Relaxed point defects in Li3NbO4 (I-43m)

Each is one defect in a periodic cell, named by the atoms that it adds and removes. Nearby atoms may have rearranged, and its site needn't be the most stable one. Unless it was free, the lattice is the bulk crystal's, which may come from another functional.

Nb in place of one O atom (Li48Nb17O63, charge +7), loosely relaxed in r2SCAN:
128
Lattice="-8.396 -8.396 0 -8.396 0 -8.396 0 -8.396 -8.396" pbc="T T T"
O -15.814 -15.814 -15.797
O -9.379 -9.377 -15.821
O -13.707 -13.706 -15.737
O -11.609 -11.606 -15.653
Nb -13.564 -13.563 -13.945
Li -7.424 -7.419 -13.902
Nb -11.318 -11.317 -13.804
O -9.482 -11.543 -13.674
O -11.546 -9.48 -13.674
O -7.357 -9.395 -13.716
O -9.399 -7.354 -13.716
O -11.674 -13.601 -13.549
O -13.606 -11.674 -13.549
Li -9.351 -9.348 -13.499
O -13.729 -15.534 -13.123
O -15.522 -13.748 -13.122
Li -7.377 -9.675 -11.792
Li -9.673 -7.373 -11.79
O -11.607 -11.604 -11.712
O -9.372 -13.554 -11.57
Li -9.197 -11.553 -11.625
O -7.301 -11.598 -11.571
O -5.29 -9.675 -11.625
O -13.56 -9.374 -11.569
Li -11.556 -9.197 -11.625
Li -4.495 -8.122 -11.556
O -11.598 -7.301 -11.571
Nb -6.242 -6.271 -11.581
O -9.678 -5.28 -11.625
Li -8.103 -4.522 -11.586
O -11.388 -15.553 -11.512
O -15.559 -11.395 -11.513
O -13.383 -13.385 -11.362
O -9.348 -9.347 -11.426
Nb -11.182 -13.686 -11.347
Nb -13.692 -11.185 -11.347
O -5.678 -7.516 -10.168
O -7.516 -5.701 -10.193
Nb -9.64 -9.638 -9.575
O -11.434 -13.582 -9.489
Li -7.385 -11.798 -9.455
O -5.277 -11.6 -9.533
O -13.585 -11.436 -9.49
Li -5.106 -9.553 -9.465
O -3.104 -9.43 -9.482
Li -11.799 -7.385 -9.454
O -11.601 -5.277 -9.532
Li -9.552 -5.103 -9.47
O -9.435 -3.101 -9.475
O -7.365 -13.747 -9.441
O -9.424 -11.476 -9.407
O -11.478 -9.425 -9.407
O -13.748 -7.365 -9.442
Li -2.995 -7.345 -9.437
Li -7.352 -2.997 -9.439
O -9.373 -15.842 -9.342
Li -9.336 -13.478 -9.313
O -15.843 -9.372 -9.341
Li -13.48 -9.337 -9.314
O -7.43 -9.345 -9.341
O -9.346 -7.431 -9.337
Li -11.552 -11.549 -9.178
Li -4.931 -4.931 -9.161
Nb -7.431 -7.433 -9.147
Li -5.168 -11.506 -7.646
Li -11.505 -5.166 -7.646
Li -7.437 -13.563 -7.518
Li -13.564 -7.437 -7.517
O -5.396 -9.401 -7.425
Li -3.32 -9.389 -7.444
O -9.279 -9.279 -7.44
O -3.078 -7.352 -7.395
O -9.402 -5.395 -7.425
O -5.309 -5.307 -7.376
Li -3.121 -5.231 -7.437
Li -9.391 -3.318 -7.443
O -7.354 -3.077 -7.395
Li -5.233 -3.121 -7.436
O -9.411 -13.741 -7.313
Li -9.431 -11.795 -7.318
O -7.334 -11.581 -7.252
O -11.546 -11.544 -7.273
O -13.742 -9.411 -7.313
Li -11.796 -9.43 -7.317
O -11.581 -7.333 -7.252
O -7.338 -7.335 -7.312
Li -4.984 -7.442 -7.203
Nb -1.198 -7.231 -7.215
Li -7.444 -4.983 -7.201
Nb -7.232 -1.197 -7.214
Nb -7.236 -9.738 -7.097
Nb -9.739 -7.235 -7.096
Nb -5.387 -5.386 -5.472
Nb -3.038 -3.038 -5.401
O -7.351 -9.462 -5.269
O -9.462 -7.351 -5.269
O -5.236 -7.262 -5.27
O -7.262 -5.234 -5.269
O -9.542 -11.585 -5.183
O -11.583 -9.542 -5.18
Li -5.195 -9.17 -5.206
Li -3.206 -7.458 -5.232
Li -1.122 -5.269 -5.228
Li -9.171 -5.193 -5.205
O -3.269 -5.176 -5.213
O -5.177 -3.267 -5.213
Li -7.459 -3.205 -5.232
Li -5.268 -1.115 -5.225
Li -7.564 -11.533 -5.081
Li -11.536 -7.563 -5.078
Li -9.447 -9.447 -5.011
Li -7.365 -7.364 -5.033
Li -7.454 -9.388 -3.271
Li -9.388 -7.453 -3.271
O -5.222 -5.222 -3.273
Li -5.259 -7.432 -3.206
Li -7.432 -5.258 -3.206
O -3.261 -3.261 -3.23
Li -1.296 -3.057 -3.152
Li -3.045 -1.31 -3.157
O -7.377 -7.377 -3.078
O -9.465 -9.468 -3.042
Nb -3.137 -5.424 -3.021
Nb -5.425 -3.136 -3.022
Nb -7.233 -7.232 -1.21
Nb -1.205 -1.203 -1.148
Li -5.266 -5.265 -0.958
Li -3.216 -3.215 -0.939

Nb in place of one O atom (Li48Nb17O63, charge -1), loosely relaxed in r2SCAN:
128
Lattice="-8.396 -8.396 0 -8.396 0 -8.396 0 -8.396 -8.396" pbc="T T T"
O -9.387 -9.365 -15.909
O -13.615 -13.649 -15.68
O -11.571 -11.563 -15.712
Nb -7.412 -7.278 -13.943
Nb -13.803 -13.804 -13.804
Nb -11.455 -11.432 -13.834
O -15.81 -13.539 -13.736
O -11.596 -9.546 -13.661
O -9.543 -7.36 -13.669
O -13.625 -15.836 -13.643
O -11.602 -13.582 -13.58
O -13.6 -11.619 -13.581
O -9.565 -11.544 -13.643
O -7.379 -9.438 -13.587
Li -9.479 -9.411 -13.506
Li -6.158 -8.566 -12.448
O -13.577 -13.598 -11.674
O -11.655 -11.642 -11.658
Li -9.49 -7.412 -11.732
O -11.514 -15.637 -11.589
O -9.492 -13.602 -11.579
O -15.69 -11.554 -11.602
Li -9.353 -11.59 -11.618
Li -7.684 -9.686 -11.563
O -13.656 -9.532 -11.586
Li -11.614 -9.286 -11.635
O -7.352 -7.38 -11.58
O -11.606 -7.275 -11.552
O -9.545 -5.242 -11.575
Li -7.576 -5.153 -11.635
Nb -11.371 -13.742 -11.456
O -7.272 -11.57 -11.535
Nb -13.813 -11.415 -11.455
O -5.134 -9.562 -11.465
O -9.535 -9.451 -11.468
Li -4.996 -7.181 -11.362
O -11.571 -13.622 -9.568
O -13.66 -11.573 -9.566
Nb -9.653 -9.586 -9.565
Nb -7.24 -7.21 -9.641
O -5.229 -11.596 -9.523
O -9.466 -11.465 -9.454
O -3.062 -9.423 -9.472
O -5.344 -7.336 -9.463
O -7.389 -5.331 -9.493
O -11.566 -5.239 -9.539
O -9.439 -3.067 -9.483
O -9.37 -15.806 -9.443
O -7.364 -13.712 -9.411
Li -9.426 -13.482 -9.409
Li -7.406 -11.702 -9.441
Li -13.54 -9.425 -9.418
O -11.526 -9.433 -9.437
O -7.477 -9.364 -9.438
Li -5.024 -9.391 -9.434
O -15.827 -9.349 -9.43
Li -11.734 -7.376 -9.441
O -9.379 -7.434 -9.409
O -13.737 -7.34 -9.419
Li -9.417 -5.047 -9.433
Li -11.649 -11.617 -9.275
Li -3.196 -7.344 -9.329
Li -5.218 -5.19 -9.287
Li -7.375 -3.22 -9.322
Li -5.218 -11.585 -7.526
O -9.38 -9.349 -7.465
O -7.443 -7.432 -7.515
Li -3.146 -5.312 -7.512
Li -11.586 -5.206 -7.525
Li -5.37 -3.111 -7.52
O -9.459 -13.673 -7.419
Li -7.463 -13.341 -7.407
Li -9.437 -11.706 -7.416
O -7.372 -11.435 -7.426
O -13.714 -9.42 -7.428
Li -11.705 -9.427 -7.426
O -5.329 -9.422 -7.414
Li -3.234 -9.316 -7.394
Li -13.38 -7.437 -7.414
O -11.455 -7.355 -7.395
Li -5.014 -7.378 -7.416
O -9.429 -5.308 -7.395
Li -7.403 -4.968 -7.397
Li -9.33 -3.209 -7.384
O -11.566 -11.556 -7.291
Nb -7.207 -9.558 -7.263
O -3.081 -7.356 -7.347
Nb -1.034 -7.199 -7.299
O -5.261 -5.219 -7.299
O -7.38 -3.028 -7.319
Nb -7.258 -0.953 -7.275
Nb -9.577 -7.183 -7.241
Li -5.044 -1.116 -5.561
O -7.369 -9.421 -5.38
Li -3.136 -7.488 -5.362
O -9.422 -7.354 -5.363
Nb -5.401 -5.377 -5.427
Nb -3.006 -3.037 -5.417
Li -7.522 -11.583 -5.256
O -9.527 -11.549 -5.263
O -11.539 -9.54 -5.272
O -5.267 -7.257 -5.265
Li -9.285 -5.172 -5.252
O -7.279 -5.227 -5.257
Li -0.993 -5.205 -5.286
Li -7.499 -3.08 -5.35
Li -5.213 -9.286 -5.248
Li -11.611 -7.507 -5.223
O -3.247 -5.154 -5.179
O -5.16 -3.203 -5.17
Li -9.427 -9.411 -5.124
Li -7.386 -7.376 -5.087
Li -7.403 -9.393 -3.324
Li -9.404 -7.391 -3.313
O -5.179 -5.161 -3.26
O -3.235 -3.257 -3.251
Li -5.241 -7.511 -3.236
Li -7.504 -5.207 -3.234
Li -0.912 -3.173 -3.209
Li -3.167 -0.875 -3.213
O -9.446 -9.438 -3.125
O -7.38 -7.372 -3.117
Nb -3.027 -5.398 -3.026
Nb -5.376 -3.051 -3.002
Nb -7.211 -7.189 -1.213
Nb -1.181 -1.179 -1.229
Li -5.218 -5.229 -0.863
Li -3.163 -3.178 -0.909

Nb in place of one O atom (Li48Nb17O63, charge -3), loosely relaxed in r2SCAN:
128
Lattice="-8.396 -8.396 0 -8.396 0 -8.396 0 -8.396 -8.396" pbc="T T T"
O -9.43 -9.424 -15.86
O -13.753 -13.905 -15.692
O -11.541 -11.639 -15.687
Nb -14.979 -15.712 -14.97
Nb -11.378 -11.412 -13.802
O -15.759 -13.898 -13.652
O -13.513 -11.536 -13.75
O -9.478 -11.531 -13.654
O -11.53 -9.532 -13.65
O -7.326 -9.169 -13.723
O -9.626 -7.328 -13.653
Nb -13.781 -13.665 -13.562
O -11.623 -13.556 -13.545
Li -9.434 -9.353 -13.514
O -13.503 -15.694 -13.423
Li -7.937 -7.357 -13.047
O -11.637 -11.657 -11.692
Li -7.344 -9.377 -11.731
O -9.468 -13.591 -11.564
O -15.768 -11.624 -11.614
Nb -13.867 -11.591 -11.594
Li -9.236 -11.57 -11.621
O -7.26 -11.483 -11.587
O -13.667 -9.587 -11.624
Li -11.707 -9.352 -11.604
Li -9.599 -7.405 -11.564
O -11.572 -7.266 -11.554
O -11.45 -15.669 -11.514
O -13.479 -13.707 -11.45
O -5.212 -9.506 -11.514
O -9.417 -9.423 -11.457
Li -5.141 -7.475 -11.526
O -9.577 -5.242 -11.547
Li -7.629 -5.234 -11.54
Nb -11.349 -13.782 -11.39
O -7.405 -7.36 -11.363
O -13.672 -11.561 -9.575
Nb -9.579 -9.583 -9.575
Li -13.567 -9.502 -9.62
Li -11.592 -7.423 -9.577
O -13.656 -7.331 -9.633
O -11.485 -13.59 -9.509
O -7.333 -13.64 -9.497
O -5.239 -11.564 -9.512
O -3.089 -9.458 -9.456
Nb -7.17 -7.196 -9.512
O -11.575 -5.244 -9.523
O -9.365 -15.859 -9.371
Li -9.386 -13.459 -9.389
Li -7.372 -11.68 -9.443
O -9.408 -11.456 -9.432
O -15.858 -9.426 -9.444
O -11.464 -9.43 -9.445
Li -5.045 -9.406 -9.39
O -9.37 -7.438 -9.358
O -5.295 -7.368 -9.406
O -7.382 -5.321 -9.412
Li -9.43 -5.066 -9.4
Li -7.312 -3.264 -9.388
O -9.457 -3.085 -9.449
Li -11.708 -11.552 -9.33
O -7.424 -9.36 -9.333
Li -3.189 -7.362 -9.329
Li -5.157 -5.135 -9.345
Li -13.072 -7.341 -7.932
Li -5.318 -3.204 -7.59
Li -7.48 -13.342 -7.523
Li -11.626 -5.254 -7.452
Li -3.11 -5.33 -7.508
Li -9.463 -11.686 -7.389
Li -5.191 -11.627 -7.438
Li -11.774 -9.382 -7.383
O -9.342 -9.364 -7.43
O -5.309 -9.425 -7.37
Li -3.192 -9.311 -7.386
O -11.388 -7.364 -7.38
O -7.422 -7.434 -7.418
Li -4.953 -7.394 -7.393
O -3.034 -7.362 -7.391
Li -7.372 -5.018 -7.388
Li -9.338 -3.283 -7.391
Nb -7.33 -1.076 -7.356
O -9.476 -13.638 -7.334
O -11.618 -11.486 -7.287
O -7.358 -11.466 -7.34
O -13.733 -9.139 -7.305
O -9.406 -5.324 -7.348
O -5.225 -5.243 -7.282
O -7.32 -3.114 -7.332
Nb -7.181 -9.587 -7.199
Nb -9.529 -7.205 -7.182
Nb -0.971 -7.173 -7.211
Nb -5.383 -5.402 -5.405
Nb -3.058 -2.988 -5.41
O -9.568 -11.565 -5.257
O -7.384 -9.442 -5.327
Li -3.139 -7.512 -5.35
O -9.413 -7.359 -5.304
Li -7.44 -3.158 -5.32
Li -7.619 -11.577 -5.225
O -11.55 -9.506 -5.225
Li -5.187 -9.336 -5.162
Li -11.6 -7.48 -5.194
O -5.237 -7.274 -5.247
Li -9.237 -5.182 -5.188
O -7.259 -5.235 -5.233
Li -1.022 -5.239 -5.246
O -3.263 -5.129 -5.165
O -5.177 -3.202 -5.157
Li -5.225 -0.872 -5.189
Li -9.413 -9.406 -5.061
Li -7.38 -7.412 -4.971
O -5.176 -5.125 -3.256
Li -7.317 -9.372 -3.207
Li -5.345 -7.596 -3.159
Li -9.326 -7.387 -3.225
O -3.243 -3.223 -3.238
Li -0.944 -3.181 -3.182
Li -3.17 -0.87 -3.181
O -9.473 -9.466 -3.099
Li -7.464 -5.326 -3.13
O -7.392 -7.384 -3.046
Nb -3.069 -5.382 -3.015
Nb -5.383 -2.99 -3.004
Nb -1.202 -1.191 -1.214
Nb -7.197 -7.171 -1.016
Li -5.259 -5.213 -0.912
Li -3.177 -3.189 -0.863

Nb in place of one O atom (Li48Nb17O63, charge +2, atomic moments summing to 0.9 μB), loosely relaxed in r2SCAN:
128
Lattice="-8.396 -8.396 0 -8.396 0 -8.396 0 -8.396 -8.396" pbc="T T T"
O -13.63 -13.519 -15.763
O -9.327 -9.277 -15.796
O -11.555 -11.509 -15.66
Nb -11.42 -11.391 -13.77
Nb -13.815 -13.71 -13.722
O -7.373 -9.382 -13.699
O -9.409 -7.335 -13.705
O -15.698 -13.635 -13.619
O -13.576 -11.561 -13.571
O -9.532 -11.55 -13.641
O -11.562 -9.507 -13.606
O -13.645 -15.787 -13.533
O -11.666 -13.552 -13.549
Li -9.441 -9.393 -13.456
Li -7.461 -7.361 -13.307
Li -7.362 -9.395 -11.697
Li -9.437 -7.37 -11.675
O -13.573 -13.568 -11.559
O -9.534 -13.642 -11.556
O -15.699 -11.56 -11.561
O -11.644 -11.628 -11.631
Li -9.286 -11.6 -11.606
O -7.284 -11.544 -11.553
O -9.538 -5.218 -11.552
O -11.562 -15.659 -11.514
O -13.692 -9.537 -11.532
O -5.249 -9.515 -11.523
O -9.387 -9.435 -11.488
Li -11.617 -9.318 -11.537
Li -5.22 -7.488 -11.543
O -11.56 -7.249 -11.533
Li -7.544 -5.198 -11.548
Nb -11.422 -13.765 -11.392
Nb -13.81 -11.449 -11.449
O -7.382 -7.334 -11.421
Li -14.082 -9.628 -9.614
Nb -9.503 -9.619 -9.619
Li -11.324 -7.199 -9.562
Nb -7.233 -7.176 -9.55
O -11.561 -13.607 -9.507
O -13.687 -11.54 -9.542
O -5.252 -11.528 -9.509
O -11.39 -9.495 -9.504
O -11.553 -5.219 -9.534
O -7.373 -13.693 -9.419
Li -9.446 -13.452 -9.393
Li -7.365 -11.696 -9.397
O -9.39 -11.487 -9.439
Li -5.126 -9.396 -9.393
O -3.078 -9.39 -9.391
O -9.397 -7.426 -9.359
Li -3.376 -7.362 -9.402
O -5.359 -7.332 -9.387
O -7.406 -5.304 -9.401
Li -9.434 -5.056 -9.415
Li -7.399 -3.338 -9.386
O -9.456 -3.053 -9.403
O -9.327 -15.776 -9.284
Li -11.619 -11.537 -9.313
O -15.888 -9.325 -9.34
O -7.432 -9.327 -9.327
O -13.781 -7.399 -9.344
Li -5.229 -5.181 -9.293
Li -12.598 -8.65 -8.645
Li -5.218 -11.553 -7.484
O -11.591 -7.428 -7.466
Li -3.239 -5.16 -7.514
Li -11.589 -5.088 -7.541
Li -5.231 -3.153 -7.504
Li -7.412 -13.343 -7.384
Li -9.428 -11.689 -7.37
O -13.71 -9.441 -7.405
O -9.403 -9.357 -7.429
Li -3.369 -9.401 -7.362
O -7.531 -7.394 -7.392
Li -5.104 -7.353 -7.351
O -9.511 -5.334 -7.359
Li -7.39 -5.074 -7.364
Li -9.429 -3.327 -7.355
O -7.338 -3.065 -7.359
O -9.402 -13.705 -7.337
O -7.388 -11.431 -7.336
O -5.361 -9.389 -7.333
O -3.114 -7.33 -7.335
O -5.255 -5.22 -7.251
O -11.542 -11.546 -7.245
Li -11.347 -9.571 -7.199
Nb -7.235 -9.561 -7.181
Nb -9.605 -7.212 -7.216
Nb -1.262 -7.166 -7.168
Nb -7.291 -1.172 -7.164
Nb -13.751 -7.209 -7.146
Nb -5.42 -5.367 -5.372
O -7.41 -9.405 -5.308
O -9.522 -7.362 -5.34
Nb -3.017 -3.038 -5.349
O -9.532 -11.558 -5.208
Li -7.547 -11.559 -5.201
O -11.545 -9.539 -5.216
Li -5.233 -9.297 -5.186
Li -3.238 -7.513 -5.159
O -5.258 -7.25 -5.223
Li -9.342 -5.203 -5.21
O -7.304 -5.231 -5.24
O -3.252 -5.156 -5.152
Li -0.881 -5.194 -5.191
Li -7.523 -3.196 -5.208
Li -9.433 -9.423 -5.055
Li -11.568 -7.552 -5.072
Li -7.392 -7.364 -5.109
O -5.174 -3.214 -5.142
Li -5.205 -0.996 -5.142
Li -7.409 -9.406 -3.344
Li -9.456 -7.364 -3.346
Li -5.219 -7.509 -3.187
Li -7.526 -5.177 -3.219
O -5.183 -5.15 -3.214
O -3.244 -3.219 -3.212
Li -0.898 -3.182 -3.176
O -7.356 -7.36 -3.096
Li -3.211 -0.895 -3.145
O -9.457 -9.401 -3.042
Nb -3.025 -5.349 -3.03
Nb -5.407 -3 -2.993
Nb -7.327 -7.157 -1.224
Nb -1.206 -1.191 -1.175
Li -5.216 -5.148 -0.947
Li -3.217 -3.155 -0.887

Nb in place of one O atom (Li48Nb17O63, charge +4, atomic moments summing to 1 μB), loosely relaxed in r2SCAN:
128
Lattice="-8.396 -8.396 0 -8.396 0 -8.396 0 -8.396 -8.396" pbc="T T T"
O -9.316 -9.261 -15.777
O -13.688 -13.619 -15.744
O -11.586 -11.528 -15.649
Nb -11.397 -11.383 -13.764
O -15.695 -13.652 -13.651
O -9.526 -11.555 -13.651
O -7.364 -9.39 -13.713
O -9.418 -7.335 -13.71
O -13.687 -15.746 -13.617
Nb -13.829 -13.616 -13.614
O -11.691 -13.56 -13.559
O -13.603 -11.587 -13.553
O -11.57 -9.511 -13.604
Li -9.439 -9.376 -13.451
Li -7.472 -7.372 -13.339
Li -7.356 -9.4 -11.712
Li -9.436 -7.365 -11.685
O -9.527 -13.651 -11.554
O -13.604 -13.554 -11.585
O -15.679 -11.551 -11.551
O -11.671 -11.642 -11.643
Li -9.252 -11.6 -11.6
O -7.28 -11.552 -11.551
O -11.585 -15.65 -11.526
O -13.694 -9.502 -11.508
O -5.256 -9.511 -11.537
O -9.371 -9.441 -11.499
Li -11.583 -9.292 -11.54
Li -5.224 -7.522 -11.532
O -11.55 -7.245 -11.53
O -9.535 -5.209 -11.55
Li -7.565 -5.18 -11.524
Nb -11.398 -13.764 -11.383
Nb -13.796 -11.389 -11.388
O -7.364 -7.325 -11.449
Li -14.12 -9.595 -9.593
Nb -9.481 -9.632 -9.633
Li -11.291 -7.198 -9.572
Nb -7.231 -7.18 -9.585
O -11.57 -13.604 -9.511
O -13.693 -11.509 -9.501
O -5.256 -11.539 -9.509
O -11.364 -9.529 -9.528
O -11.558 -5.222 -9.53
O -7.364 -13.714 -9.389
Li -9.439 -13.451 -9.376
Li -7.357 -11.713 -9.4
O -9.371 -11.499 -9.441
Li -5.143 -9.391 -9.391
O -3.083 -9.385 -9.384
O -9.384 -7.433 -9.361
Li -3.402 -7.363 -9.406
O -5.36 -7.327 -9.395
O -7.405 -5.308 -9.404
Li -9.432 -5.061 -9.428
Li -7.422 -3.36 -9.404
O -9.458 -3.045 -9.394
O -9.315 -15.779 -9.258
Li -11.582 -11.54 -9.291
O -15.893 -9.317 -9.316
O -7.416 -9.318 -9.318
O -13.764 -7.381 -9.319
Li -5.238 -5.195 -9.26
Li -12.584 -8.706 -8.708
Li -11.525 -5.057 -7.563
Li -5.224 -11.533 -7.522
O -11.611 -7.492 -7.496
Li -3.246 -5.143 -7.504
Li -5.197 -3.198 -7.48
Li -7.47 -13.34 -7.372
Li -9.437 -11.685 -7.365
O -9.385 -9.361 -7.432
Li -3.402 -9.406 -7.362
O -13.765 -9.318 -7.382
O -7.523 -7.377 -7.378
O -9.53 -5.346 -7.367
Li -7.366 -5.103 -7.365
Li -9.456 -3.359 -7.373
O -7.35 -3.085 -7.355
O -9.421 -13.709 -7.334
O -7.365 -11.451 -7.325
O -5.361 -9.397 -7.328
Li -5.127 -7.349 -7.349
O -3.146 -7.323 -7.321
O -11.551 -11.53 -7.244
Li -11.293 -9.572 -7.2
Nb -7.232 -9.586 -7.18
Nb -13.607 -7.176 -7.173
Nb -9.525 -7.22 -7.219
Nb -1.31 -7.166 -7.166
O -5.26 -5.215 -7.249
Nb -7.334 -1.229 -7.168
Nb -5.416 -5.369 -5.369
O -7.405 -9.404 -5.308
O -9.53 -7.368 -5.345
Nb -3.02 -3.029 -5.344
O -9.535 -11.549 -5.208
Li -7.567 -11.525 -5.179
O -11.558 -9.529 -5.223
Li -5.238 -9.26 -5.195
O -5.261 -7.25 -5.215
Li -9.326 -5.213 -5.212
O -7.302 -5.238 -5.238
Li -0.904 -5.193 -5.192
Li -7.511 -3.225 -5.176
Li -9.432 -9.429 -5.061
Li -11.525 -7.563 -5.054
Li -3.246 -7.507 -5.144
Li -7.365 -7.366 -5.102
O -3.253 -5.148 -5.148
O -5.183 -3.208 -5.15
Li -5.222 -1.035 -5.147
Li -7.422 -9.404 -3.359
Li -9.454 -7.373 -3.358
Li -5.196 -7.479 -3.198
Li -7.51 -5.178 -3.224
O -5.185 -5.152 -3.207
O -3.247 -3.209 -3.209
Li -0.905 -3.178 -3.178
Li -3.224 -0.906 -3.15
O -7.354 -7.354 -3.084
O -9.458 -9.395 -3.044
Nb -3.02 -5.344 -3.03
Nb -5.405 -2.997 -2.996
Nb -7.331 -7.169 -1.227
Nb -1.22 -1.186 -1.185
Li -5.221 -5.149 -1.033
Li -3.223 -3.151 -0.905

Nb in place of one O atom (Li48Nb17O63, charge +6, atomic moments summing to 0.6 μB), loosely relaxed in r2SCAN:
128
Lattice="-8.396 -8.396 0 -8.396 0 -8.396 0 -8.396 -8.396" pbc="T T T"
O -9.249 -9.25 -15.936
O -13.646 -13.647 -15.715
O -11.542 -11.543 -15.664
Li -9.578 -9.58 -14.236
Nb -13.53 -13.531 -13.866
Nb -11.333 -11.333 -13.786
O -7.405 -9.287 -13.829
O -9.286 -7.404 -13.83
O -13.735 -15.658 -13.697
O -15.658 -13.735 -13.697
O -11.604 -13.575 -13.653
O -13.574 -11.605 -13.654
O -9.465 -11.473 -13.725
O -11.471 -9.465 -13.725
Nb -7.246 -7.246 -13.477
Li -8.839 -8.837 -12.629
O -13.55 -13.551 -11.724
O -11.651 -11.652 -11.728
O -11.541 -15.646 -11.602
O -9.526 -13.594 -11.588
O -15.645 -11.541 -11.602
O -7.252 -11.528 -11.554
O -13.593 -9.527 -11.588
O -5.248 -9.523 -11.58
O -7.535 -7.536 -11.599
O -11.527 -7.252 -11.555
O -9.522 -5.248 -11.58
Li -9.274 -11.547 -11.536
Li -11.546 -9.275 -11.535
Li -5.05 -7.567 -11.501
Li -7.566 -5.05 -11.501
Nb -11.391 -13.769 -11.379
Nb -13.768 -11.392 -11.379
O -9.545 -9.546 -11.311
Li -7.233 -9.591 -11.24
Li -9.59 -7.232 -11.238
O -11.557 -13.655 -9.522
Li -9.356 -13.442 -9.457
O -13.654 -11.558 -9.522
O -5.209 -11.543 -9.547
Li -13.442 -9.357 -9.457
O -3.042 -9.391 -9.463
O -5.359 -7.374 -9.544
Li -3.406 -7.395 -9.492
O -7.373 -5.359 -9.544
O -11.542 -5.209 -9.547
Li -7.394 -3.406 -9.491
O -9.391 -3.043 -9.462
O -7.335 -13.723 -9.436
Li -7.359 -11.698 -9.437
O -9.446 -11.513 -9.351
Nb -9.648 -9.65 -9.432
O -11.512 -9.447 -9.351
O -7.441 -9.36 -9.357
Li -5.083 -9.436 -9.441
Li -11.697 -7.36 -9.437
O -9.359 -7.442 -9.357
O -13.722 -7.336 -9.437
Nb -7.225 -7.226 -9.431
Li -9.435 -5.084 -9.441
O -9.252 -15.767 -9.346
O -15.766 -9.253 -9.345
Li -5.224 -5.225 -9.312
Li -11.6 -11.601 -9.223
Li -5.169 -11.507 -7.604
Li -11.506 -5.169 -7.604
Li -7.358 -13.352 -7.487
Li -3.407 -9.428 -7.458
Li -13.351 -7.359 -7.487
O -7.367 -7.369 -7.481
Li -3.259 -5.153 -7.504
Li -9.428 -3.408 -7.458
Li -5.153 -3.26 -7.504
O -9.363 -13.731 -7.362
O -13.731 -9.363 -7.362
O -5.316 -9.409 -7.404
O -9.316 -9.317 -7.386
O -3.122 -7.319 -7.397
Nb -1.298 -7.161 -7.403
O -9.408 -5.317 -7.404
O -7.319 -3.122 -7.397
Nb -7.161 -1.298 -7.402
Li -9.4 -11.738 -7.344
O -11.557 -11.557 -7.278
O -7.318 -11.477 -7.35
Li -11.737 -9.401 -7.344
Li -5.123 -7.366 -7.346
O -11.477 -7.319 -7.35
O -5.245 -5.245 -7.302
Li -7.366 -5.123 -7.346
Nb -7.184 -9.619 -7.222
Nb -9.619 -7.185 -7.222
O -7.326 -9.413 -5.357
O -9.412 -7.327 -5.357
Nb -5.368 -5.369 -5.414
Nb -2.996 -2.996 -5.404
O -9.509 -11.557 -5.265
O -11.556 -9.51 -5.265
O -5.209 -7.25 -5.271
O -7.25 -5.21 -5.271
Li -7.554 -11.508 -5.215
Li -9.39 -9.391 -5.164
Li -5.215 -9.235 -5.244
Li -11.507 -7.554 -5.215
Li -3.225 -7.46 -5.18
Li -7.353 -7.353 -5.169
Li -9.234 -5.216 -5.244
O -3.204 -5.159 -5.195
Li -1.083 -5.16 -5.237
Li -7.459 -3.226 -5.18
O -5.159 -3.204 -5.195
Li -5.16 -1.084 -5.237
Li -7.36 -9.419 -3.427
Li -9.418 -7.36 -3.427
Li -5.127 -7.509 -3.274
Li -7.509 -5.128 -3.274
O -5.147 -5.148 -3.26
O -3.208 -3.21 -3.255
O -7.305 -7.306 -3.203
Li -0.92 -3.173 -3.243
Li -3.172 -0.92 -3.243
O -9.384 -9.385 -3.11
Nb -3.027 -5.348 -3.03
Nb -5.347 -3.028 -3.031
Nb -7.164 -7.165 -1.384
Nb -1.19 -1.191 -1.262
Li -5.194 -5.195 -0.941
Li -3.181 -3.181 -0.929
